Relaxed structures: R-3m PdCoO2(01-12) on Cmcm TiSi2(001)

4 cells of PdCoO2(01-12) on 3 of TiSi2(001), with [2-201] along [1-10]; the film is strained by +4.9% and −1.6% in the plane and −1.2% along its normal. The learned potential PET-MAD placed the film on the substrate, for up to three pairs of terminations. DFT then relaxed up to 6 Å on each side of the interface, with the rest of the substrate held and the rest of the film rigid, and the same atoms of each slab alone.

The interface (20 Co, 40 O, 20 Pd, 42 Si and 21 Ti atoms), relaxed in r2SCAN+rVV10:
143
Lattice="-1.7612 6.7505 0 -10.5672 0 0 0 0 35.84" pbc="T T F"
Si -8.806 0.593 6.617
Si -5.283 0.593 6.617
Si -1.761 0.593 6.617
Si -10.568 3.375 6.769
Si -7.045 3.375 6.769
Si -3.523 3.375 6.769
Ti -8.804 5.375 6.818
Ti -5.282 5.375 6.818
Ti -1.759 5.375 6.818
Ti -10.566 1.374 8.502
Ti -7.044 1.374 8.502
Ti -3.521 1.374 8.502
Si -8.802 3.388 8.476
Si -5.28 3.388 8.476
Si -1.758 3.388 8.476
Si -10.566 5.963 8.535
Si -7.044 5.963 8.535
Si -3.522 5.963 8.535
Si -8.807 0.813 10.288
Si -5.284 0.813 10.288
Si -1.762 0.813 10.288
Si -10.568 3.367 10.292
Si -7.045 3.367 10.292
Si -3.523 3.367 10.292
Ti -8.806 5.349 10.317
Ti -5.283 5.349 10.317
Ti -1.761 5.349 10.317
Ti -10.567 1.392 12.049
Ti -7.045 1.392 12.049
Ti -3.522 1.392 12.049
Si -8.806 3.379 12.049
Si -5.284 3.379 12.049
Si -1.761 3.379 12.049
Si -10.567 5.962 12.049
Si -7.045 5.962 12.049
Si -3.522 5.962 12.049
Si -8.813 0.789 13.811
Si -5.263 0.797 13.818
Si -1.779 0.782 13.826
Si -10.581 3.385 13.833
Si -7.031 3.389 13.832
Ti -8.812 5.384 13.81
Ti -5.271 5.368 13.816
Si -3.516 3.376 13.884
Ti -1.765 5.376 13.874
Ti -7.03 1.379 15.55
Si -7.016 5.949 15.547
Ti -10.579 1.38 15.555
Ti -3.521 1.377 15.609
Si -8.816 3.39 15.577
Si -5.298 3.374 15.706
Si -1.723 3.369 15.708
Si -3.564 6.019 15.665
Si -10.557 6.089 15.686
Ti -8.752 5.414 17.283
Si -5.302 0.762 17.378
Si -8.817 1.167 17.355
Si -10.496 3.232 17.437
Si -7.098 3.325 17.351
Si -3.499 3.396 17.381
Ti -5.382 5.415 17.415
Ti -1.694 5.366 17.375
Si -1.689 0.651 17.569
O -5.277 1.242 19.007
O -3.105 2.906 18.977
O -9.266 6.191 19.017
O -11.588 4.723 19.107
Co -3.376 1.071 19.478
Co -1.241 2.835 19.497
Co -9.698 4.444 19.531
Co -7.426 6.153 19.477
Pd -8.734 1.059 19.626
Pd -6.58 2.836 19.569
Pd -4.34 4.478 19.643
Pd -2.212 6.242 19.742
O -7.856 4.391 20.044
O -5.596 6.065 19.997
O -1.633 1.097 20.113
O -10.037 2.685 20.099
O -3.788 1.504 21.372
O -9.941 4.884 21.43
O -7.736 6.558 21.396
O -1.588 3.212 21.451
Pd -7.201 1.373 21.919
Co -1.952 1.419 21.916
Co -10.311 3.082 21.915
Pd -5.016 3.05 21.917
Co -8.105 4.766 21.887
Co -5.902 6.452 21.877
Pd -2.812 4.748 21.968
Pd -11.165 6.441 21.951
O -10.669 1.28 22.391
O -8.46 2.956 22.377
O -6.26 4.646 22.372
O -4.063 6.345 22.377
O -4.406 0.051 23.723
O -8.366 5.113 23.736
O -2.209 1.74 23.755
O -10.569 3.43 23.751
Co -10.928 1.62 24.218
Pd -5.646 1.62 24.218
Co -8.726 3.308 24.218
Pd -3.444 3.308 24.218
Pd -11.81 4.995 24.218
Co -6.525 4.995 24.218
Pd -9.608 6.683 24.218
Co -4.323 6.683 24.218
O -9.09 1.508 24.706
O -6.888 3.196 24.706
O -4.687 4.884 24.706
O -2.485 6.571 24.706
O -2.824 0.276 26.059
O -0.623 1.963 26.059
O -8.988 3.651 26.059
O -6.787 5.339 26.059
Pd -6.262 0.156 26.506
Co -0.986 0.161 26.548
Co -9.351 1.849 26.548
Pd -4.061 1.843 26.506
Co -7.15 3.537 26.548
Pd -1.859 3.531 26.506
Pd -10.225 5.219 26.506
Co -4.949 5.224 26.548
O -9.709 0.043 26.992
O -7.508 1.73 26.992
O -5.306 3.418 26.992
O -3.104 5.105 26.992
O -1.213 0.463 28.44
O -9.579 2.151 28.44
O -7.377 3.838 28.44
O -5.176 5.526 28.44
Co -9.883 0.273 28.797
Pd -4.701 0.403 28.782
Co -7.681 1.961 28.797
Pd -2.5 2.09 28.782
Co -5.48 3.649 28.797
Pd -10.865 3.778 28.782
Co -3.278 5.336 28.797
Pd -8.664 5.466 28.782
O -8.107 0.241 29.277
O -5.906 1.928 29.277
O -3.704 3.616 29.277
O -1.503 5.303 29.277

The strained slab of R-3m PdCoO2(01-12) alone (20 Co, 40 O and 20 Pd atoms), relaxed in r2SCAN+rVV10:
80
Lattice="-1.7612 6.7505 0 -10.5672 0 0 0 0 24" pbc="T T F"
O -5.361 1.316 6.955
O -3.16 3.003 6.955
O -11.525 4.691 6.955
O -9.324 6.379 6.955
Pd -8.763 1.153 7.44
Co -3.582 1.278 7.429
Pd -6.562 2.841 7.44
Co -1.381 2.967 7.429
Pd -4.36 4.528 7.44
Co -9.746 4.654 7.429
Pd -2.159 6.216 7.44
Co -7.545 6.342 7.429
O -1.686 1.092 7.806
O -10.053 2.779 7.806
O -7.85 4.467 7.806
O -5.649 6.154 7.806
O -3.764 1.518 9.237
O -1.562 3.205 9.237
O -9.928 4.893 9.237
O -7.727 6.581 9.237
Pd -7.206 1.401 9.707
Co -1.919 1.396 9.672
Co -10.285 3.083 9.672
Pd -5.004 3.089 9.707
Co -8.083 4.771 9.672
Pd -2.803 4.776 9.707
Pd -11.169 6.464 9.707
Co -5.882 6.459 9.672
O -10.645 1.278 10.153
O -8.443 2.966 10.153
O -6.242 4.654 10.153
O -4.04 6.341 10.153
O -4.377 0.044 11.523
O -2.176 1.731 11.523
O -10.541 3.419 11.523
O -8.34 5.107 11.523
Co -10.901 1.614 11.996
Pd -5.619 1.615 11.995
Co -8.7 3.302 11.996
Pd -3.417 3.302 11.995
Pd -11.783 4.99 11.995
Co -6.498 4.99 11.996
Pd -9.582 6.678 11.995
Co -4.297 6.677 11.996
O -9.063 1.503 12.484
O -6.862 3.191 12.484
O -4.66 4.878 12.484
O -2.459 6.566 12.484
O -2.798 0.27 13.837
O -0.596 1.958 13.837
O -8.962 3.645 13.837
O -6.76 5.333 13.837
Pd -6.236 0.15 14.284
Co -0.959 0.156 14.326
Co -9.325 1.844 14.326
Pd -4.034 1.838 14.284
Co -7.123 3.531 14.326
Pd -1.833 3.525 14.284
Pd -10.198 5.213 14.284
Co -4.922 5.219 14.326
O -9.682 0.037 14.77
O -7.481 1.724 14.77
O -5.279 3.412 14.77
O -3.078 5.1 14.77
O -1.186 0.458 16.218
O -9.552 2.145 16.218
O -7.35 3.833 16.218
O -5.149 5.521 16.218
Co -9.856 0.268 16.575
Pd -4.675 0.397 16.559
Co -7.655 1.955 16.575
Pd -2.473 2.085 16.559
Co -5.453 3.643 16.575
Pd -10.839 3.772 16.559
Co -3.252 5.331 16.575
Pd -8.637 5.46 16.559
O -8.081 0.235 17.054
O -5.879 1.923 17.054
O -3.678 3.61 17.054
O -1.476 5.298 17.054
